Relaxed surfaces of SnGeO4 (P21/c)

Miller indices refer to the conventional cell with roughly a = 5.5 Å, b = 4.6 Å, c = 5.5 Å, beta = 113.1°. A slab's termination, or an adsorbate's site, needn't be the most stable one. Unless it was free, the lattice is the bulk crystal's, which may come from another functional.

A (11-1) slab (8 Ge, 32 O and 8 Sn atoms), relaxed in r2SCAN:
48
Lattice="6.0904 0 0 3.0336 6.473 0 0 0 26.5746" pbc="T T F"
O 1.636 3.125 7.09
O 4.414 3.476 7.129
O 5.938 1.222 8.192
Ge 3.017 3.303 8.228
Sn 6.073 3.301 8.185
O 2.908 5.302 8.345
O 6.21 5.386 8.278
O 3.172 1.302 8.395
Sn 1.509 0.074 8.506
Ge 4.578 0.067 8.667
O 1.6 3.244 9.566
O 4.504 3.364 9.673
O 4.647 0.038 10.462
O 1.435 0.204 10.5
Ge 4.579 3.352 11.536
O 6 2.042 11.611
Sn 7.615 3.358 11.558
O 5.986 4.582 11.552
O 3.148 4.663 11.706
Sn 3.036 0.12 11.805
Ge 6.115 0.123 11.764
O 3.16 2.149 11.75
O 4.696 0.05 12.953
O 1.418 0.193 13.026
O 4.696 3.343 13.549
O 7.508 3.487 13.622
O 2.954 1.388 14.825
Sn 3.077 3.417 14.77
Ge 6.089 3.414 14.81
O 5.999 5.347 14.869
Ge 1.534 0.184 15.039
Sn 4.589 0.179 15.016
O 6.204 1.495 14.964
O 3.162 5.428 15.023
O 4.678 3.333 16.075
O 7.557 3.498 16.113
O 1.609 0.173 16.901
O 4.513 0.292 17.009
Ge 7.626 3.47 17.908
Sn 4.605 3.463 18.068
O 2.942 2.235 18.18
O 6.24 4.708 18.229
Ge 3.096 0.234 18.346
O 2.937 4.624 18.296
Sn 6.131 0.236 18.39
O 6.266 2.315 18.382
O 1.7 0.061 19.445
O 4.477 0.411 19.484

A (10-1) slab (6 Ge, 24 O and 6 Sn atoms), relaxed in r2SCAN:
36
Lattice="4.6194 0 0 0 6.0904 0 0 0 27.4553" pbc="T T F"
O 4.05 1.708 7.002
O 3.828 4.469 7.126
Sn 4.547 0.044 7.986
Ge 4.458 3.064 8.104
O 0.946 4.469 8.813
O 1.012 1.604 8.916
O 3.125 0.111 9.424
O 3.284 2.951 9.509
Ge 2.265 1.504 10.328
Sn 2.269 4.579 10.324
O 1.314 0.089 11.204
O 1.474 2.937 11.228
O 3.615 1.413 11.733
O 3.794 4.667 11.671
Sn 4.583 3.033 12.591
Ge 4.576 6.079 12.598
O 0.756 1.401 13.511
O 0.92 4.655 13.465
O 3.066 3.138 13.945
O 3.229 5.975 13.991
Sn 2.274 1.506 14.864
Ge 2.267 4.55 14.858
O 1.306 3.126 15.723
O 1.484 5.962 15.784
O 3.784 1.601 16.227
O 3.624 4.45 16.251
Ge 4.575 3.035 17.128
Sn 4.579 6.05 17.131
O 0.974 1.588 17.947
O 0.816 4.427 18.031
O 3.322 2.935 18.54
O 3.256 0.07 18.643
Ge 2.148 1.475 19.351
Sn 2.237 4.494 19.469
O 1.518 0.069 20.33
O 1.741 2.831 20.453
